Relaxed surfaces of Sb2AsS2 (C2/m)

Miller indices refer to the conventional cell with roughly a = 10.9 Å, b = 4.0 Å, c = 12.7 Å, beta = 116.2°. A slab's termination, or an adsorbate's site, needn't be the most stable one. Unless it was free, the lattice is the bulk crystal's, which may come from another functional.

A (11-2) slab (8 As, 16 S and 16 Sb atoms), relaxed in r2SCAN+rVV10:
40
Lattice="5.7902 0 0 -2.2422 12.6649 0 0 0 26.927" pbc="T T F"
As 1.472 7.6 7.143
Sb -0.668 9.168 7.235
S 1.685 9.847 7.465
S 0.665 0.104 7.648
Sb -0.158 2.291 8.431
Sb 2.928 0.353 8.7
S 2.36 2.74 9.176
S -0.527 5.45 9.304
Sb 1.679 6.551 9.647
As -1.389 8.704 9.755
Sb 3.503 11.132 10.431
As 0.851 8.86 10.659
S 5.25 1.8 10.845
S -0.031 12.128 10.953
Sb 4.536 4.626 11.544
Sb 1.759 2.197 11.842
S 1.017 4.589 12.494
S 4.039 6.917 12.723
As 3.082 10.328 12.974
Sb 0.471 8.007 13.154
Sb 4.371 0.041 13.773
As -0.481 10.385 13.953
S 0.804 1.131 14.204
S 3.826 3.459 14.433
Sb 3.084 5.851 15.085
Sb 0.306 3.422 15.383
S 2.632 8.585 15.974
S -0.408 6.248 16.082
As 1.749 11.853 16.268
Sb -0.902 9.581 16.496
As -1.801 12.009 17.172
Sb 3.164 1.497 17.28
S -0.42 2.599 17.623
S 2.483 5.308 17.751
Sb 1.914 7.695 18.227
Sb -0.79 5.758 18.496
S 4.178 7.945 19.279
S 0.916 10.866 19.462
Sb 3.269 11.545 19.692
As 3.371 0.449 19.785

A (11-2) slab (8 As, 16 S and 16 Sb atoms), relaxed in r2SCAN+rVV10:
40
Lattice="5.7902 0 0 -2.2422 12.6649 0 0 0 26.927" pbc="T T F"
As 1.42 7.582 7.11
Sb -0.703 9.17 7.228
S 1.661 9.824 7.428
S 0.576 0.1 7.658
Sb -0.229 2.287 8.447
Sb 2.867 0.344 8.662
S 2.327 2.726 9.147
S -0.566 5.459 9.307
Sb 1.648 6.549 9.618
As -1.41 8.711 9.754
Sb 3.474 11.135 10.434
As 0.838 8.862 10.638
S 5.235 1.792 10.863
S -0.05 12.132 10.932
Sb 4.524 4.64 11.56
Sb 1.755 2.191 11.81
S 1.013 4.591 12.475
S 4.037 6.921 12.731
As 3.078 10.33 12.982
Sb 0.477 8.009 13.136
Sb 4.366 0.04 13.791
As -0.477 10.383 13.945
S 0.805 1.127 14.196
S 3.83 3.457 14.452
Sb 3.088 5.858 15.117
Sb 0.318 3.408 15.367
S 2.65 8.581 15.995
S -0.392 6.256 16.064
As 1.763 11.851 16.289
Sb -0.874 9.578 16.493
As -1.78 12.002 17.173
Sb 3.195 1.5 17.309
S -0.382 2.59 17.62
S 2.516 5.323 17.78
Sb 1.976 7.705 18.265
Sb -0.718 5.761 18.48
S 4.267 7.948 19.269
S 0.939 10.889 19.499
Sb 3.304 11.543 19.699
As 3.423 0.466 19.817

A (31-1) slab (8 As, 16 S and 16 Sb atoms), relaxed in r2SCAN+rVV10:
40
Lattice="8.0459 0 0 1.2956 11.5125 0 0 0 25.0271" pbc="T T F"
Sb 7.115 2.351 7.192
S 8.585 8.368 7.684
Sb 1.443 3.863 7.77
As 7.136 6.639 7.774
S 6.49 11.072 8.135
S 0.852 1.624 8.675
S 5.596 3.407 8.817
Sb 5.129 7.925 9.042
As 8.486 5.589 9.542
Sb 8.187 10.04 9.52
Sb 4.017 1.147 9.744
As 3.879 5.914 10.287
Sb 7.088 3.746 10.826
S 6.718 8.523 10.843
S 3.82 10.695 10.875
S 5.583 0.814 11.543
S 2.527 2.979 11.598
Sb 2.309 7.648 11.645
As 5.466 5.461 12.069
Sb 1.006 0.885 12.308
Sb 5.427 10.277 12.719
As 0.966 5.701 12.958
Sb 4.123 3.514 13.382
S 3.906 8.183 13.429
S 8.895 10.348 13.484
S 2.612 0.468 14.152
S 7.76 2.639 14.184
Sb 7.391 7.417 14.201
As 2.553 5.249 14.74
Sb 2.416 10.016 15.283
Sb 6.291 1.122 15.507
As 5.992 5.573 15.485
Sb 1.303 3.237 15.985
S 8.882 7.755 16.21
S 5.58 9.538 16.353
S 7.989 0.09 16.892
S 5.894 2.794 17.343
As 7.342 4.523 17.253
Sb 4.989 7.299 17.257
Sb 7.363 8.811 17.835

A (312) slab (12 As, 24 S and 24 Sb atoms), relaxed in r2SCAN+rVV10:
60
Lattice="8.0459 0 0 1.9774 14.8663 0 0 0 25.9676" pbc="T T F"
S 5.199 1.038 7.016
As 5.685 9.559 7.213
Sb 7.066 3.724 7.568
S 8.532 5.753 7.671
Sb 3.563 10.906 8.044
Sb 5.353 7.201 8.158
S 7.397 12.407 8.191
As 1.83 8.904 8.293
Sb 8.766 14.615 8.317
S 0.492 2.183 8.605
Sb 3.829 1.627 9.081
S 4.478 14.287 9.205
Sb 1.993 5.157 9.5
S 5.574 4.118 9.604
As 3.226 7.534 9.702
Sb 8.313 9.819 10.332
S 4.634 10.791 10.274
Sb 6.192 12.849 10.272
S 5.659 0.551 10.427
As 6.912 7.436 10.447
S 9.649 12.529 11.216
Sb 1.053 0.28 11.529
Sb 7.097 3.493 11.454
As 8.399 5.828 11.522
S 2.637 2.305 11.735
S 1.677 9.043 12.214
As 3.857 5.578 12.447
Sb 5.105 7.967 12.416
Sb 3.253 11.433 12.648
S 4.535 13.738 12.835
S 6.784 10.857 13.133
Sb 8.066 13.162 13.319
As 5.484 4.151 13.521
Sb 4.236 1.762 13.552
S 7.664 0.686 13.754
S 6.705 7.424 14.232
As 0.943 3.901 14.446
Sb 8.289 9.45 14.439
Sb 2.244 6.236 14.513
S 1.67 12.066 14.752
As 2.43 2.293 15.52
S 3.682 9.179 15.54
Sb 3.006 14.776 15.636
Sb 5.127 11.747 15.696
S 6.685 13.805 15.694
As 6.116 2.195 16.266
S 3.768 5.611 16.364
Sb 7.349 4.572 16.468
S 6.841 10.308 16.762
Sb 5.512 8.102 16.887
S 8.85 7.546 17.363
As 7.511 0.825 17.675
Sb 2.553 9.981 17.651
Sb 3.988 2.529 17.81
S 3.922 12.188 17.777
Sb 7.756 13.689 17.924
S 0.809 3.976 18.296
Sb 2.276 6.005 18.4
As 3.656 0.17 18.754
S 4.143 8.691 18.952

A (11-4) slab (20 As, 40 S and 40 Sb atoms), relaxed in r2SCAN+rVV10 with the first 36 atoms held:
100
Lattice="11.5804 0 0 0.853 17.2366 0 0 0 26.574" pbc="T T F"
Sb 4.347 3.411 11.12
Sb 10.137 3.411 11.12
S 0.793 4.526 11.084
S 6.583 4.526 11.084
As 5.3 0.9 11.312
As 11.09 0.9 11.312
As 1.785 1.342 12.058
As 7.575 1.342 12.058
Sb 3.591 16.068 12.249
Sb 9.382 16.068 12.249
S 1.355 14.953 12.285
S 7.145 14.953 12.285
Sb 1.814 12.279 12.389
Sb 7.605 12.279 12.389
S 2.5 9.562 12.666
S 8.29 9.562 12.666
S 4.091 12.699 13.162
S 9.881 12.699 13.162
Sb 4.776 9.982 13.439
Sb 10.566 9.982 13.439
S 5.236 7.309 13.543
S 11.026 7.309 13.543
Sb 2.999 6.194 13.579
Sb 8.789 6.194 13.579
As 3.953 3.683 13.77
As 9.743 3.683 13.77
As 0.437 4.125 14.516
As 6.228 4.125 14.516
S 4.945 0.499 14.744
S 10.735 0.499 14.744
Sb 1.391 1.614 14.708
Sb 7.181 1.614 14.708
Sb 6.257 15.062 14.848
Sb 12.047 15.062 14.848
S 1.152 12.345 15.125
S 6.942 12.345 15.125
As 10.932 14.31 6.903
S 9.721 10.581 7.206
S 3.855 10.417 7.369
Sb 11.733 11.86 7.54
S 5.121 4.026 7.702
S 10.935 4.039 7.693
Sb 4.516 6.425 7.732
Sb 10.318 6.438 7.741
As 1.38 15.267 8.132
S 0.931 7.316 8.226
S 6.725 7.295 8.218
Sb 5.95 11.32 8.268
S 1.906 1.669 8.515
As 7.427 15.259 8.479
Sb 11.207 0.617 8.599
S 7.726 1.676 8.578
Sb 7.4 4.008 8.647
Sb 5.243 0.342 8.739
Sb 1.583 4.093 8.716
Sb 9.031 9.937 9.575
Sb 11.158 13.916 9.571
As 3.933 15.861 9.593
As 9.458 15.981 9.566
Sb 3.016 9.982 9.675
S 8.518 12.307 9.947
Sb 5.585 13.809 9.917
S 2.68 12.394 10.013
S 3.885 6.737 10.134
S 9.663 6.716 10.137
S 11.301 9.979 10.525
S 5.429 10.089 10.467
Sb 6.234 7.234 10.733
Sb 11.944 7.457 10.776
S 2.769 15.543 15.644
S 8.531 15.605 15.66
Sb 9.273 12.552 15.791
Sb 1.601 8.868 15.884
S 9.791 10.13 15.864
Sb 3.54 12.642 15.915
S 3.876 10.071 16.002
As 8.471 6.211 16.226
As 2.78 6.502 16.244
Sb 6.909 8.365 16.275
As 10.732 6.947 16.704
Sb 4.131 0.847 17.158
Sb 9.95 0.864 17.182
Sb 5.888 4.378 17.177
Sb 11.689 4.436 17.164
S 3.676 3.266 17.271
S 9.493 3.288 17.273
As 4.872 6.868 17.463
S 5.618 14.986 17.545
S 11.432 15.086 17.549
Sb 11.988 11.896 17.699
S 0.605 1.018 18.086
S 6.35 0.975 18.14
Sb 2.091 15.76 18.08
Sb 7.805 15.764 18.08
Sb 7.001 10.8 18.396
S 2.608 12.683 18.364
As 1.029 9.399 18.485
S 8.687 12.42 18.468
As 8.095 8.483 18.807
As 10.555 8.012 18.914

A (51-6) slab (14 As, 28 S and 28 Sb atoms), relaxed in r2SCAN+rVV10:
70
Lattice="11.2763 0 0 -0.9458 13.1184 0 0 0 26.3966" pbc="T T F"
S 6.716 4.978 7.058
S 10.27 0.404 7.281
Sb 8.643 2.29 7.264
Sb -0.377 10.353 7.942
As 1.629 8.67 8.011
As 5.957 8.242 8.355
Sb 5.035 3.794 8.587
S 6.88 1.396 8.834
S 3.354 5.834 8.859
Sb 7.657 6.215 8.923
S 9.695 3.476 9.074
Sb 7.157 10.522 9.292
S 0.672 12.072 9.32
Sb 0.138 0.948 9.363
As 9.36 9.121 9.814
As 2.589 9.392 10.041
Sb 1.672 4.535 10.387
Sb 4.478 7.552 10.431
S 3.528 2.332 10.526
S 6.289 4.718 10.494
S 0.027 6.598 10.5
S 9.639 0.047 10.876
Sb 8.162 2.057 10.861
Sb 4.047 12.205 11.012
As 5.781 10.223 11.544
As 10.405 10.171 11.735
Sb 1.056 8.316 12.003
Sb 9.476 5.245 12.142
S -0.13 3.182 12.334
S 7.682 7.524 12.253
S 6.212 0.841 12.361
S 2.764 5.243 12.455
Sb 4.553 2.967 12.598
Sb 1.65 0.193 12.699
As 2.479 11.342 13.025
As 7.084 11.177 13.371
Sb 8.859 9.208 13.698
Sb 5.956 6.434 13.799
S 7.745 4.158 13.942
S 4.297 8.56 14.035
S 2.827 1.877 14.144
S 10.638 6.219 14.063
Sb 1.033 4.156 14.254
Sb 9.453 1.085 14.393
As -0.842 12.348 14.662
As 3.782 12.296 14.853
Sb 5.517 10.315 15.385
Sb 2.347 7.344 15.535
S 0.87 9.354 15.521
S 10.482 2.803 15.896
S 4.22 4.683 15.903
S 6.981 7.069 15.871
Sb 6.031 1.849 15.966
Sb 8.836 4.866 16.009
As 7.92 0.009 16.356
As 1.149 0.28 16.582
Sb 10.371 8.453 17.034
S 8.891 10.447 17.077
Sb 2.406 11.998 17.105
S 0.814 5.925 17.322
Sb 2.852 3.186 17.473
S 7.154 3.567 17.538
S 3.629 8.005 17.563
Sb 5.474 5.607 17.809
As 4.552 1.159 18.042
As 8.88 0.731 18.386
Sb 9.94 12.167 18.455
Sb 1.865 7.111 19.132
S 0.239 8.997 19.115
S 3.793 4.423 19.339

A (11-5) slab (10 As, 20 S and 20 Sb atoms), relaxed in r2SCAN+rVV10 with the first 18 atoms held:
50
Lattice="5.7902 0 0 -0.4945 20.1697 0 0 0 24.7067" pbc="T T F"
As 3.985 16.473 10.595
Sb 1.681 5.047 10.913
Sb 4.939 14.004 11.091
S 2.14 2.406 11.342
S 2.702 12.902 11.263
Sb 5.694 1.304 11.514
Sb 3.162 10.261 11.692
As 0.363 19.005 12.01
S 3.847 7.598 12.299
S 5.438 10.772 12.408
As 2.638 19.535 12.697
Sb 0.334 8.109 13.014
Sb 3.591 17.066 13.192
S 0.793 5.468 13.444
S 1.355 15.964 13.364
Sb 4.347 4.366 13.615
Sb 1.814 13.323 13.793
As 5.3 1.897 14.111
As 2.621 13.166 6.726
Sb 2.505 15.786 7.188
Sb 0.734 11.767 7.499
S 4.994 15.469 7.494
Sb 0.059 3.831 7.913
S 0.721 1.436 8.089
S 2.237 4.722 8.251
As 4.714 13.434 8.433
Sb 2.964 1.751 9.006
S 2.932 19.516 9.162
S 4.091 9.958 9.385
Sb 0.732 18.388 9.419
Sb 4.405 7.55 9.769
As 1.759 15.925 9.78
S 1.003 7.613 10.211
S 5.173 4.363 10.281
S 4.113 14.007 14.425
S 2.492 10.758 14.495
As 1.737 2.445 14.927
Sb 4.881 10.82 14.938
S 5.194 8.412 15.322
Sb 2.268 20.151 15.288
S 0.069 19.024 15.545
Sb 0.531 16.619 15.701
As 4.571 4.936 16.273
S 1.259 13.648 16.456
S 2.775 16.935 16.618
Sb 3.436 14.539 16.793
S 4.292 2.901 17.213
Sb 2.761 6.603 17.208
Sb 0.99 2.584 17.519
As 0.874 5.204 17.981

A (116) slab (14 As, 28 S and 28 Sb atoms), relaxed in r2SCAN+rVV10 with the first 26 atoms held:
70
Lattice="5.7902 0 0 2.7477 26.7717 0 0 0 25.2646" pbc="T T F"
Sb 1.281 6.69 10.578
S 1.902 15.861 10.851
As 3.605 22.213 10.994
As 5.88 21.353 11.105
S 4.835 0.934 11.248
Sb 5.457 10.105 11.52
S 1.943 9.229 11.6
Sb 3.999 24.755 11.792
Sb 4.139 15.453 11.889
S 3.447 4.207 12.081
Sb 5.724 3.331 12.161
S 6.345 12.502 12.434
As 2.258 18.854 12.577
As 4.533 17.994 12.688
S 6.236 24.347 12.831
Sb 4.109 6.746 13.103
S 6.386 5.87 13.183
Sb 2.652 21.396 13.375
Sb 2.791 12.094 13.472
S 2.1 0.848 13.664
Sb 7.124 26.744 13.744
S 4.997 9.143 14.017
As 6.7 15.495 14.16
As 3.185 14.635 14.271
S 4.888 20.988 14.414
Sb 2.762 3.387 14.687
S 1.617 14.121 7.32
Sb 3.117 25.17 7.55
S 4.247 22.678 7.706
As 0.352 1.225 7.793
Sb 3.915 13.666 7.753
As 3.895 2.091 7.927
S 1.54 7.61 8.278
S 4.585 15.97 8.326
Sb 6.423 22.142 8.538
Sb 2.35 16.987 8.626
S 6.218 10.938 8.846
Sb 3.872 4.392 9.148
Sb 2.5 9.695 9.118
S 3.27 19.189 9.204
As 5.064 25.597 9.439
S 0.46 4.406 9.507
As 7.255 24.501 9.569
Sb 6.778 13.36 9.777
Sb 2.068 1.426 9.896
S 3.354 12.712 10.035
Sb 5.441 18.826 10.328
S 4.721 7.454 10.654
S 5.112 2.623 14.611
Sb 7.139 18.023 14.937
S 3.436 24.137 15.23
Sb 1.974 8.651 15.368
Sb 5.803 23.489 15.487
As 5.325 12.347 15.695
S 3.582 5.671 15.757
As 1.727 11.252 15.825
Sb 1.543 0.382 16.147
Sb 5.961 5.685 16.117
S 3.521 17.66 16.06
S 6.363 25.91 16.419
Sb 4.44 19.861 16.638
Sb 6.157 14.706 16.727
S 2.206 20.879 16.938
S 2.502 2.467 16.986
As 5.938 7.986 17.338
As 3.69 8.852 17.472
Sb 2.875 23.182 17.511
S 2.543 14.171 17.559
Sb 3.673 11.679 17.714
S 5.174 22.728 17.944

A (10-2) slab (16 As, 32 S and 32 Sb atoms), relaxed in r2SCAN+rVV10:
80
Lattice="7.9006 0 0 0 19.7299 0 0 0 27.0165" pbc="T T F"
Sb 0 9.3 7.421
As 1.987 0.193 7.894
As 5.913 0.193 7.894
Sb 1.955 17.22 8.322
Sb 5.945 17.22 8.322
S 0 7.142 8.484
S 0 3.23 8.658
S 3.95 3.215 8.66
S 3.95 7.104 8.75
S 1.94 10.137 8.717
S 5.961 10.137 8.717
Sb 0 12.92 8.669
S 1.861 14.2 9.399
S 6.04 14.2 9.399
Sb 0 0.9 9.545
Sb 3.95 0.867 9.585
Sb 2.01 4.446 10.028
Sb 5.89 4.446 10.028
As 3.95 17.521 10.057
As 0 17.572 10.078
Sb 2.113 8.135 10.152
Sb 5.787 8.135 10.152
Sb 3.95 11.877 10.936
Sb 0 11.642 11.313
As 0 15.504 11.32
As 3.95 15.526 11.439
S 3.95 9.454 11.613
S 1.983 2.6 11.665
S 5.917 2.6 11.665
S 3.95 5.521 11.748
S 0 5.629 11.765
S 0 9.353 11.911
S 1.979 18.724 12.284
S 5.922 18.724 12.284
As 2.013 12.729 12.667
As 5.887 12.729 12.667
Sb 1.964 16.337 13.054
Sb 5.937 16.337 13.054
Sb 3.95 3.668 13.311
Sb 0 3.799 13.338
Sb 3.95 0.142 13.678
Sb 0 0.274 13.706
Sb 1.986 7.334 13.962
Sb 5.914 7.334 13.962
As 1.937 10.942 14.35
As 5.963 10.942 14.35
S 1.972 4.948 14.732
S 5.929 4.948 14.732
S 3.95 14.319 15.106
S 3.95 18.042 15.252
S 0 18.15 15.268
S 1.967 1.341 15.352
S 5.934 1.341 15.352
S 0 14.218 15.404
As 0 8.145 15.578
As 3.95 8.167 15.697
Sb 3.95 12.029 15.704
Sb 0 11.794 16.08
As 3.95 6.099 16.938
Sb 1.837 15.536 16.864
Sb 6.064 15.536 16.864
As 0 6.15 16.96
Sb 1.94 19.225 16.988
Sb 5.961 19.225 16.988
Sb 0 3.074 17.431
Sb 3.95 3.042 17.472
S 2.089 9.472 17.618
S 5.811 9.472 17.618
Sb 3.95 10.751 18.348
S 2.011 13.534 18.299
S 5.89 13.534 18.299
S 0 16.568 18.267
S 0 0.726 18.357
S 3.95 0.711 18.358
S 3.95 16.53 18.533
Sb 1.995 6.451 18.694
Sb 5.906 6.451 18.694
As 1.963 3.749 19.122
As 5.937 3.749 19.122
Sb 3.95 14.371 19.595

A (10-2) slab (16 As, 32 S and 32 Sb atoms), relaxed in r2SCAN+rVV10:
80
Lattice="7.9006 0 0 0 19.7299 0 0 0 27.0165" pbc="T T F"
Sb 0 9.353 7.417
As 1.976 0.122 7.906
As 5.925 0.122 7.906
Sb 1.949 17.12 8.374
Sb 5.952 17.12 8.374
S 0 7.183 8.467
S 0 3.19 8.644
S 3.95 3.18 8.614
Sb 0 12.98 8.614
S 3.95 7.135 8.733
S 1.94 10.178 8.719
S 5.961 10.178 8.719
S 1.92 14.227 9.235
S 5.981 14.227 9.235
Sb 0 0.852 9.541
Sb 3.95 0.836 9.554
Sb 2.011 4.422 9.983
Sb 5.889 4.422 9.983
Sb 2.11 8.163 10.137
Sb 5.79 8.163 10.137
As 0 17.533 10.121
As 3.95 17.479 10.083
Sb 3.95 11.904 10.944
Sb 0 11.702 11.29
As 0 15.499 11.435
As 3.95 15.487 11.474
S 2.011 2.585 11.637
S 5.889 2.585 11.637
S 3.95 9.476 11.606
S 3.95 5.509 11.703
S 0 5.6 11.699
S 0 9.402 11.87
S 1.996 18.703 12.322
S 5.905 18.703 12.322
As 2.017 12.74 12.682
As 5.883 12.74 12.682
Sb 1.974 16.322 13.108
Sb 5.926 16.322 13.108
Sb 3.95 3.631 13.236
Sb 0 3.834 13.343
Sb 3.95 0.107 13.673
Sb 0 0.311 13.781
Sb 1.976 7.349 13.909
Sb 5.925 7.349 13.909
As 1.933 10.932 14.334
As 5.967 10.932 14.334
S 1.954 4.968 14.694
S 5.946 4.968 14.694
S 3.95 14.269 15.147
S 3.95 18.071 15.317
S 0 18.162 15.314
S 1.939 1.356 15.38
S 5.962 1.356 15.38
S 0 14.195 15.41
As 0 8.184 15.543
As 3.95 8.172 15.581
Sb 3.95 11.969 15.726
Sb 0 11.768 16.072
As 3.95 6.138 16.895
As 0 6.192 16.934
Sb 1.84 15.508 16.88
Sb 6.061 15.508 16.88
Sb 1.939 19.249 17.033
Sb 5.962 19.249 17.033
Sb 0 3.106 17.462
Sb 3.95 3.089 17.475
S 2.03 9.445 17.782
S 5.87 9.445 17.782
S 2.01 13.493 18.297
S 5.89 13.493 18.297
S 0 16.536 18.284
S 0 0.761 18.402
S 3.95 0.751 18.373
Sb 3.95 10.691 18.402
S 3.95 16.489 18.549
Sb 2.002 6.551 18.643
Sb 5.899 6.551 18.643
As 1.975 3.819 19.11
As 5.926 3.819 19.11
Sb 3.95 14.318 19.599

A (11-1) slab (6 As, 12 S and 12 Sb atoms), relaxed in r2SCAN+rVV10:
30
Lattice="5.7902 0 0 -0.8946 11.5506 0 0 0 24.6284" pbc="T T F"
As 2.815 6.168 7.307
Sb 1.045 1.405 7.398
S 3.486 1.314 7.851
Sb 0.686 7.657 7.863
S 3.039 8.211 8.291
S 0.682 3.449 8.817
S -0.196 11.211 9.058
Sb 3.005 4.411 9.383
Sb 2.313 11.421 9.872
As -0.071 6.487 10.131
Sb 5.63 1.853 10.982
As 2.163 6.264 11.061
S 2.396 1.589 11.541
Sb 4.905 8.642 11.5
S 1.39 9.429 12.12
S 5.253 3.835 12.508
S 5.142 0.124 13.087
Sb 1.738 4.622 13.129
As 4.481 7 13.568
Sb 1.013 11.411 13.647
As 0.924 6.777 14.498
Sb 4.331 1.843 14.757
Sb 3.638 8.853 15.245
S 1.049 2.053 15.57
S 0.171 9.815 15.812
S 3.604 5.053 16.337
S 4.052 0.399 16.777
Sb 0.167 5.607 16.765
Sb 0.702 0.308 17.23
As 3.828 7.096 17.322

A (201) slab (6 As, 12 S and 12 Sb atoms), relaxed in r2SCAN+rVV10 with the first 10 atoms held:
30
Lattice="3.9503 0 0 1.9751 15.9353 0 0 0 24.993" pbc="T T F"
S 1.975 1.669 11.038
S 3.95 4.74 11.11
As 3.95 8.927 11.723
Sb 1.975 12.308 12.223
Sb 3.95 0.223 12.43
Sb 1.975 3.575 12.563
Sb 1.975 7.426 12.77
As 3.95 10.807 13.27
S 3.95 14.994 13.883
S 3.95 2.129 13.955
S 1.975 0.901 7.213
S 1.975 13.802 7.274
As 1.975 5.22 7.81
Sb 3.95 0.008 8.553
Sb 3.95 12.55 8.592
Sb 3.95 3.683 8.877
Sb 3.95 8.631 9.007
As 1.975 6.911 9.566
S 1.975 11.06 10.124
S 3.95 14.162 10.337
S 3.95 5.572 14.656
S 1.975 8.674 14.869
As 1.975 12.823 15.427
Sb 3.95 11.103 15.986
Sb 1.975 0.115 16.116
Sb 1.975 3.791 16.44
Sb 3.95 7.184 16.401
As 1.975 14.513 17.183
S 1.975 5.932 17.719
S 3.95 2.897 17.78
